Relaxed structures: amorphous Sb21Ge13Ag10Se56

A learned potential made each cell by melting and quenching, and DFT then relaxed it at 0 K.

A cell of the glass, with its volume free (Ag10Ge13Sb20Se55), relaxed in r2SCAN+rVV10:
98
Lattice="14.0117 0 0 0 14.0117 0 0 0 14.0117" pbc="T T T"
Sb 6.237 8.921 0.029
Se 5.677 3.663 0.061
Se 0.865 8.963 0.152
Se 13.065 5.206 0.563
Se 11.053 11.258 0.575
Se 8.72 0.816 1.001
Se 1.152 1.831 1.013
Se 9.062 4.55 0.973
Sb 3.022 10.271 0.98
Ge 11.243 3.699 1.064
Se 10.772 7.989 1.329
Se 11.9 13.359 1.34
Se 1.641 12.429 1.355
Se 6.4 7.068 1.919
Sb 1.227 7.065 2.044
Se 4.953 0.524 2.378
Se 7.163 11.462 2.442
Ag 5.915 2.919 2.596
Sb 8.993 6.521 2.774
Ge 12.641 7.695 2.93
Sb 10.339 10.606 3.015
Sb 7.352 0.061 3.1
Ge 0.003 2.264 3.069
Se 11.63 2.503 3.108
Se 2.659 8.831 3.346
Se 10.862 13.145 3.478
Se 1.061 4.258 3.83
Se 12.842 9.967 3.855
Se 7.702 3.949 4.12
Ge 5.708 10.891 4.269
Sb 3.451 12.373 4.281
Se 11.453 6.172 4.395
Se 0.427 0.392 4.464
Sb 5.698 8.137 4.477
Se 8.15 8.24 5.408
Sb 13.374 4.926 5.727
Se 4.018 3.154 5.821
Se 0.466 7.3 5.76
Ge 6.336 3.639 5.962
Sb 2.96 6.574 6.046
Sb 2.11 10.548 6.161
Se 10.371 11.27 6.262
Se 6.678 11.864 6.296
Sb 9.496 1.597 6.394
Ge 12.68 10.168 6.419
Sb 13.114 1.226 6.614
Sb 4.516 13.412 6.796
Ag 8.843 6.214 6.923
Se 4.023 8.852 6.858
Se 7.001 1.59 7.044
Se 10.285 3.975 7.244
Se 1.218 2.347 7.529
Se 11.486 8.065 7.507
Ag 7.024 9.458 7.479
Se 6.22 5.298 7.66
Se 13.423 12.954 7.869
Ge 4.145 4.083 8.089
Se 2.842 12.005 8.202
Ge 11.086 12.484 8.18
Ge 9.582 9.401 8.427
Se 2.559 5.767 8.476
Se 9.535 0.204 8.6
Se 13.261 5.312 9.005
Se 0.893 8.83 9.063
Se 9.204 7.037 9.531
Ge 12.906 7.638 9.484
Ag 6.675 1.767 9.726
Se 12.294 1.72 9.81
Se 4.056 2.523 9.811
Sb 11.125 4.035 9.815
Se 6.01 9.501 9.929
Sb 0.951 1.601 10.036
Se 11.009 10.966 10
Ag 13.948 10.959 10.18
Sb 7.557 11.719 10.291
Se 5.503 13.332 10.334
Ge 7.29 7.646 10.703
Se 5.622 5.965 10.902
Se 8.357 2.611 11.493
Ag 1.727 8.959 11.487
Se 1.086 3.8 11.632
Se 12.247 7.775 11.732
Se 13.603 12.748 12.015
Se 3.192 11.081 12.207
Ag 3.741 3.565 12.308
Sb 4.078 7.574 12.304
Se 2.985 0.725 12.54
Ag 0.561 6.548 12.456
Ag 7.643 5.024 12.636
Ag 12.797 10.215 12.754
Se 7.729 11.704 12.805
Se 8.275 7.848 12.857
Ge 1.714 12.797 12.997
Sb 5.266 13.103 12.962
Se 11.652 2.33 13.146
Sb 6.916 1.561 13.33
Ge 13.846 3.174 13.551
Se 2.942 5.849 13.813

A cell of the glass, with its volume free (Ag10Ge13Sb22Se57), relaxed in r2SCAN+rVV10:
102
Lattice="14.2019 0 0 0 14.2019 0 0 0 14.2019" pbc="T T T"
Se 7.01 0.432 0.167
Se 7.154 8.323 0.155
Se 4.691 5.689 0.273
Ag 2.671 1.505 0.533
Se 1.094 3.492 0.458
Sb 13.026 12.438 0.604
Sb 7.318 10.831 0.934
Ge 6.052 3.847 1.232
Se 3.433 9.531 1.214
Sb 10.07 3.114 1.352
Ge 12.989 6.3 1.488
Se 3.78 13.637 1.565
Sb 2.106 7.359 1.728
Ge 5.945 7.014 1.793
Ge 8.995 13.918 1.793
Se 10.81 7.481 1.869
Se 12.633 1.273 2.103
Ag 5.21 1.592 2.069
Se 0.867 12.277 2.293
Ge 14.128 3.037 2.543
Se 7.164 5.29 2.887
Se 11.537 11.13 2.977
Se 8.613 1.83 3.087
Se 0.147 8.166 3.272
Se 12.947 4.778 3.576
Se 4.853 8.142 3.569
Ge 10.721 9.057 3.742
Sb 3.655 3.663 3.751
Se 8.319 9.125 3.911
Se 5.61 11.883 3.995
Ag 13.938 13.847 4.03
Sb 14.172 10.603 4.144
Se 1.473 2.247 4.217
Se 9.003 13.143 4.655
Se 5.327 1.981 4.939
Ge 7.697 11.208 4.925
Se 9.689 5.117 5.058
Sb 10.988 2.93 5.3
Se 2.443 9.765 5.272
Ag 11.516 12.562 5.27
Sb 5.662 6.536 5.504
Se 2.586 13.43 5.607
Se 3.36 5.314 5.71
Se 11.829 8.369 5.659
Ge 3.939 11.48 5.686
Se 13.046 0.389 6.33
Ag 7.783 0.154 6.53
Ge 3.969 0.874 6.605
Ge 7.798 4.317 6.626
Ag 0.589 2.591 6.826
Ag 11.105 6.288 7.227
Se 9.22 2.212 7.301
Se 12.476 3.912 7.338
Se 4.704 8.179 7.301
Se 7.661 10.923 7.289
Se 12.725 11.076 7.257
Ge 5.395 11.589 7.701
Sb 0.513 7.844 7.868
Se 5.669 14.009 7.961
Se 2.813 2.208 8.135
Se 8.57 6.156 8.199
Se 1.24 5.398 8.414
Sb 10.861 9.695 8.43
Sb 13.166 13.283 8.599
Sb 11.36 2.176 8.981
Se 1.468 12.642 9.004
Sb 6.566 8.512 9.1
Se 12.422 7.69 9.175
Se 6.466 3.198 9.321
Sb 4.461 4.836 9.274
Se 1.959 8.773 9.798
Se 5.063 10.679 9.823
Ag 2.171 0.61 10.363
Se 8.503 13.771 10.431
Ag 6.014 0.791 10.492
Sb 8.146 5.25 10.62
Se 0.032 2.397 10.741
Sb 0.552 10.768 10.7
Se 11.165 11.093 10.674
Se 10.394 3.53 10.92
Se 5.643 6.784 10.859
Sb 0.852 4.936 10.981
Sb 8.644 11.284 11.28
Se 3.266 4.077 11.454
Se 9.608 7.452 11.502
Sb 12.129 6.916 12.143
Se 4.102 0.856 12.21
Sb 8.313 1.606 12.218
Se 2.338 11.35 12.421
Sb 3.315 8.954 12.88
Se 0.222 13.86 13.003
Se 5.667 11.282 13.145
Sb 13.325 2 13.315
Se 1.271 7.382 13.411
Ge 4.969 13.49 13.748
Ge 11.301 9.079 13.811
Se 9.383 11.641 13.761
Se 10.33 0.988 13.917
Se 8.061 4.034 13.945
Se 11.725 4.986 13.904
Se 13.553 10.086 13.89
Ag 9.122 6.489 14.02

A cell of the glass, with its volume free (Ag10Ge13Sb20Se55), relaxed in r2SCAN+rVV10:
98
Lattice="14.0727 0 0 0 14.0727 0 0 0 14.0727" pbc="T T T"
Se 0.85 4.182 0.133
Se 11.222 2.66 0.227
Se 6.418 7.839 0.159
Se 11.632 7.379 0.448
Ag 3.913 8.923 0.497
Se 8.58 11.645 0.525
Se 8.427 5.019 0.567
Sb 2.652 0.168 0.907
Se 1.409 7.854 0.902
Se 1.416 11.953 0.988
Sb 13.584 2.204 1.187
Ge 8.158 2.704 1.327
Se 5.769 2.217 1.599
Sb 10.677 10.598 1.655
Se 4.132 5.61 1.944
Sb 13.527 8.937 2.192
Sb 1.504 5.536 2.308
Ge 9.153 5.844 2.695
Se 11.215 12.966 2.651
Se 4.578 9.99 2.82
Ag 6.11 13.986 2.796
Se 8.394 8.106 2.884
Ge 2.731 11.388 2.92
Se 11.24 4.854 3.095
Se 2.351 2.802 3.32
Se 3.487 13.621 3.355
Sb 4.896 3.709 3.702
Ag 4.075 7.593 3.684
Se 7.467 11.928 3.655
Sb 9.243 2.596 3.912
Se 0.795 10.877 4.229
Se 7.806 4.712 4.296
Se 13.603 7.503 4.404
Sb 9.731 12.793 4.79
Se 7.034 1.436 5.045
Ge 8.716 8.762 5.19
Se 10.478 10.342 5.34
Ag 11.582 5.794 5.431
Ge 1.328 8.867 5.472
Sb 1.612 1.977 5.668
Se 4.975 5.946 5.843
Ge 6.441 11.633 5.821
Se 0.429 4.247 6.123
Se 6.614 9.283 6.208
Se 4.268 12.261 6.2
Ag 3.562 8.148 6.317
Se 9.572 7.12 6.613
Ge 13.157 0.265 6.825
Ag 11.825 8.454 6.891
Se 1.2 12.992 7.1
Se 3.685 2.437 7.19
Se 7.907 12.642 7.471
Sb 7.36 1.8 7.616
Sb 3.33 5.077 7.637
Se 0.101 9.163 7.647
Se 9.974 1.405 7.737
Se 7.964 4.379 7.841
Se 11.798 12.449 7.804
Se 11.72 5.137 8.044
Ag 3.974 10.482 7.962
Ge 13.892 11.506 8.253
Ge 13.742 3.865 8.404
Ge 10.008 3.609 8.679
Se 4.085 8.138 8.943
Se 13.621 1.598 9.014
Ag 2.222 1.517 9.238
Ag 10.335 7.62 9.178
Sb 7.011 11.087 9.361
Se 5.146 4.562 9.453
Se 9.458 10.225 9.756
Se 3.635 13.181 9.793
Se 0.775 5.12 10.092
Sb 2.115 8.169 10.618
Se 14.053 11.482 10.634
Se 12.463 8.189 10.756
Sb 8.887 1.313 10.994
Se 10.485 3.43 10.987
Se 10.933 13.844 11.032
Se 7.246 12.791 11.279
Se 8.807 6.728 11.357
Sb 5.096 0.546 11.458
Ge 3.96 4.246 11.466
Se 2.749 2.264 11.803
Sb 6.09 6.787 11.81
Ge 9.038 9.075 11.836
Sb 2.204 12.208 11.811
Se 3.477 9.913 12.113
Sb 13.316 6.016 12.193
Se 3.148 6.38 12.349
Se 5.993 4.336 12.722
Ge 11.344 8.949 12.728
Ag 10.687 5.306 12.96
Sb 6.966 10.204 13.148
Se 13.902 0.564 13.274
Sb 11.255 0.062 13.572
Se 8.225 1.046 13.598
Se 12.296 10.956 13.625
Se 4.69 13.21 13.641

A cell of the glass, with its volume free (Ag10Ge13Sb22Se57), relaxed in r2SCAN+rVV10:
102
Lattice="14.2279 0 0 0 14.2279 0 0 0 14.2279" pbc="T T T"
Sb 10.224 7.921 0.241
Se 10.342 3.97 0.396
Se 10.918 10.434 0.443
Sb 4.106 13.445 0.708
Se 10.602 14.086 0.651
Se 5.787 11.427 1.104
Ge 7.733 1.484 1.225
Se 1.042 11.86 1.319
Se 13.395 1.363 1.546
Ge 1.32 2.36 1.513
Sb 8.177 5.466 1.658
Se 12.329 6.624 1.706
Ge 0.72 9.451 2.05
Se 0.837 4.532 2.375
Ag 11.118 2.699 2.502
Se 7.003 3.317 2.639
Se 7.708 13.831 2.71
Se 3.013 9.242 2.916
Se 8.569 9.729 2.918
Ge 10.965 10.194 2.941
Ag 13.855 13.291 3.024
Sb 3.226 5.208 3.163
Se 3.891 13.691 3.288
Ge 2.489 1.361 3.414
Ag 12.933 8.609 3.365
Se 9.988 5.685 3.532
Se 11.353 12.548 3.544
Se 6.455 7.124 3.607
Ge 9.584 14.036 4.188
Se 3.856 2.967 4.438
Ag 7.385 11.099 4.716
Se 0.555 0.938 4.806
Se 10.591 1.828 4.83
Sb 8.702 7.66 4.804
Ag 8.56 3.494 4.864
Se 0.6 11.637 5.217
Se 0.406 7.945 5.364
Sb 2.439 9.69 5.412
Sb 5.658 5.398 5.602
Se 4.884 11.534 5.584
Sb 1.902 5.863 5.71
Se 8.185 13.316 6.03
Se 12.444 5.252 6.181
Sb 1.689 13.593 6.549
Se 7.988 5.496 6.624
Se 11.611 8.942 6.805
Se 3.986 7.008 6.884
Se 11.731 12.536 6.899
Se 7.734 9.476 7.185
Sb 13.421 2.829 7.258
Sb 5.036 0.227 7.562
Se 6.882 2.173 7.754
Se 1.731 3.243 7.765
Sb 5.416 10.38 7.782
Ge 12.355 6.918 7.871
Ge 9.614 12.919 7.945
Se 5.101 3.738 7.998
Ge 12.384 10.708 8.19
Sb 10.247 4.023 8.438
Se 0.016 0.048 8.491
Se 0.488 10.548 8.515
Ag 7.983 7.38 8.727
Se 10.026 0.813 8.975
Se 6.307 12.665 8.968
Se 0.164 6.756 9.076
Se 10.446 6.503 9.294
Se 12.529 3.502 9.596
Se 3.903 0.632 9.917
Sb 1.527 1.761 9.903
Sb 8.853 11.136 9.872
Ge 7.934 1.397 10.201
Se 5.913 6.849 10.258
Sb 3.022 11.594 10.283
Se 11.485 10.845 10.399
Sb 0.164 8.916 10.539
Se 8.846 3.755 10.638
Sb 5.588 4.266 10.743
Se 2.736 9.04 10.839
Ag 11.61 13.505 10.782
Se 2.974 4.677 10.881
Se 5.259 11.145 11.659
Se 9.001 12.759 11.888
Se 12.52 1.376 11.958
Se 1.677 13.075 12.008
Ag 10.852 4.938 12.126
Se 11.765 7.43 12.408
Se 8.331 8.743 12.483
Ge 6.588 7.167 12.56
Ag 6.571 13.248 12.638
Se 14.213 4.941 12.79
Se 6.621 4.928 13.318
Sb 13.981 11.841 13.305
Sb 9.576 1.752 13.422
Sb 2.501 4.895 13.417
Se 2.424 2.268 13.686
Ge 12.76 0.018 13.811
Sb 4.022 10.17 13.765
Ge 13.554 6.893 13.955
Ag 8.205 11.144 13.995
Se 5.793 1.048 14.053
Se 4.893 7.768 14.101
Se 1.145 8.395 14.052

A cell of the glass, with its volume free (Ag10Ge13Sb20Se55), relaxed in r2SCAN+rVV10:
98
Lattice="14.1399 0 0 0 14.1399 0 0 0 14.1399" pbc="T T T"
Ag 5.024 0.542 0.158
Sb 4.985 6.38 0.237
Se 0.989 7.185 0.568
Se 11.945 4.749 0.666
Sb 8.325 12.191 0.696
Se 1.582 11.067 0.868
Se 11.568 11.232 0.885
Se 3.662 2.483 1.022
Se 10.2 1.657 1.237
Ge 2.557 8.92 1.161
Ge 5.085 11.112 1.782
Sb 12.211 7.072 1.88
Sb 2.833 5.772 2.113
Se 0.629 0.228 2.162
Sb 8.526 3.255 2.394
Se 9.614 6.697 2.428
Se 6.966 1.078 2.518
Sb 12.242 2.97 2.624
Ge 1.945 12.454 2.788
Se 7.433 11.018 2.865
Se 5.407 4.585 3.119
Se 3.136 8.126 3.3
Se 4.173 12.955 3.308
Sb 4.573 2.014 3.38
Se 13.509 5.338 3.842
Se 6.498 8.003 3.92
Se 11.135 13.053 3.873
Ge 13.435 13.578 3.99
Ag 8.852 1.27 4.43
Se 10.411 3.429 4.395
Ge 8.791 7.525 4.528
Sb 10.36 9.756 4.584
Se 0.638 11.72 4.644
Se 12.709 8.712 4.936
Ge 6.082 5.899 4.993
Ag 7.46 12.372 5.036
Se 2.184 3.341 5.455
Se 13.216 1.193 5.569
Sb 11.999 6.326 5.696
Se 8.268 5.506 5.839
Se 6.201 2.438 6.093
Se 1.999 8.709 6.36
Se 5.203 11.584 6.449
Sb 11.096 12.97 6.636
Se 8.75 14.009 6.594
Ge 1.138 1.591 6.686
Ag 5.713 14.112 6.722
Se 4.533 5.975 6.77
Se 10.049 10.551 7.045
Se 2.73 13.983 6.99
Sb 4.098 3.472 7.247
Se 6.979 8.365 7.425
Se 13.537 5.865 7.787
Ag 7.706 3.512 7.914
Sb 2.212 10.639 8.135
Ge 1.06 7.502 8.151
Ge 5.969 10.345 8.279
Se 10.272 3.558 8.558
Ag 11.936 9.574 8.642
Se 0.091 2.279 8.659
Se 10.267 7.438 9.043
Ge 9.051 1.352 9.233
Se 2.77 6.369 9.376
Se 5.848 0.277 9.534
Sb 3.195 0.634 9.534
Ag 1.502 4.155 9.54
Ge 8.154 8.499 9.471
Se 0.279 9.321 9.53
Se 11.104 13.981 9.6
Se 4.116 9.72 9.65
Se 7.735 10.851 9.841
Se 6.215 4.111 10.024
Ag 13.765 0.43 10.332
Sb 10.449 5.196 10.547
Se 3.053 12.624 11.021
Se 11.441 10.696 11.181
Ge 7.863 5.325 11.278
Se 7.031 7.556 11.344
Sb 6.105 1.913 11.562
Se 14.085 5.274 11.639
Sb 10.023 12.867 11.673
Se 8.647 1.52 11.78
Se 2.091 2.122 11.951
Sb 1.931 7.009 11.956
Se 12.477 2.174 12.247
Se 13.977 12.758 12.181
Se 3.615 5.148 12.535
Ag 10.22 3.331 13.077
Sb 2.069 13.925 13.073
Se 11.406 7.58 13.287
Ge 10.795 9.834 13.296
Sb 0.243 3.456 13.452
Se 7.91 4.663 13.542
Se 8.4 9.948 13.486
Se 4.281 8.786 13.662
Sb 12.057 13.69 13.698
Se 5.854 12.362 13.8
Ag 8.759 7.151 13.966

A cell of the glass, with its volume free (Ag10Ge13Sb22Se57), relaxed in r2SCAN+rVV10:
102
Lattice="14.2003 0 0 0 14.2003 0 0 0 14.2003" pbc="T T T"
Ge 8.025 9.673 0.58
Se 14.039 11.593 0.727
Sb 3.506 5.062 0.784
Sb 13.943 5.926 0.752
Ag 1.991 13.04 1.08
Se 7.909 13.355 1.124
Se 9.883 7.989 1.193
Se 2.4 2.768 1.596
Se 13.394 2.857 1.61
Ag 3.526 10.601 1.95
Se 4.36 13.18 1.994
Se 2.116 6.708 2.082
Se 11.853 13.72 2.153
Sb 8.594 5.935 2.307
Ag 6.361 10.946 2.278
Sb 10.926 2.352 2.383
Sb 4.635 2.045 2.747
Se 10.925 5.01 2.692
Ge 0.075 11.15 3.11
Se 5.542 8.58 3.33
Se 5.216 4.673 3.357
Ge 8.221 13.834 3.442
Se 1.654 9.525 3.726
Se 7.787 1.921 3.799
Se 10.097 10.661 3.757
Se 0.707 13.349 3.874
Sb 0.218 2.44 3.994
Se 12.512 7.878 4.189
Ge 12.357 10.228 4.376
Sb 10.595 13.158 4.447
Se 0.322 4.955 4.608
Se 6.495 12.566 4.602
Sb 3.322 13.08 4.555
Se 8.571 6.919 4.82
Ag 3.921 10.174 4.829
Se 3.593 1.437 5.048
Se 12.017 1.845 5.035
Sb 3.83 6.294 4.961
Ge 6.9 8.774 5.373
Sb 10.705 7.826 6.027
Ag 13.021 13.549 6.099
Ag 1.217 10.725 6.188
Sb 7.028 1.522 6.298
Se 8.34 3.707 6.617
Se 12.788 10.911 6.585
Se 5.634 7.004 6.668
Se 11.308 5.411 6.803
Ge 0.935 4.712 6.874
Se 3.305 4.534 6.965
Se 9.016 14.183 7.007
Sb 7.362 11.891 7.064
Se 4.921 10.326 7.191
Se 2.079 13.103 7.191
Ag 10.702 2.456 7.255
Se 14.196 6.747 7.75
Se 0.145 2.731 7.917
Ge 6.748 4.538 8.316
Ge 3.937 12.161 8.284
Sb 1.483 8.829 8.459
Se 5.904 13.489 8.628
Se 12.183 0.074 8.71
Se 8.258 6.474 8.964
Ag 3.868 5.827 9.127
Sb 10.786 5.931 9.288
Se 10.064 10.868 9.252
Se 11.085 3.371 9.745
Se 13.515 9.385 9.724
Se 7.351 2.618 9.955
Ge 13.652 3.856 10.012
Se 3.431 2.354 10.139
Ge 10.998 12.814 10.169
Se 3.041 11.415 10.341
Sb 0.191 13.848 10.341
Se 2.384 7.645 10.624
Se 5.59 8.893 10.557
Sb 7.941 11.378 10.914
Sb 14.013 7.044 10.963
Se 9.075 13.785 11.224
Ge 5.452 2.966 11.284
Se 4.963 5.34 11.486
Ge 4.278 13.318 11.471
Se 13.922 1.94 11.642
Ag 9.284 3.196 11.734
Sb 7.072 6.926 11.695
Se 12.712 12.496 11.836
Sb 2.292 2.181 12.539
Ge 5.015 9.646 12.728
Se 9.307 10.062 12.709
Se 2.078 13.729 12.715
Sb 10.098 6.593 13.02
Sb 0.963 10.218 12.953
Se 12.078 5.012 13.08
Se 1.398 5.117 13.119
Se 5.708 11.867 13.109
Se 5.399 1.861 13.345
Se 13.461 8.27 13.343
Se 8.271 4.851 13.606
Ag 7.902 1.656 13.78
Se 10.526 1.741 13.759
Se 3.062 9.043 14.021
Se 6.211 7.995 14.094
Sb 10.369 13.362 14.197
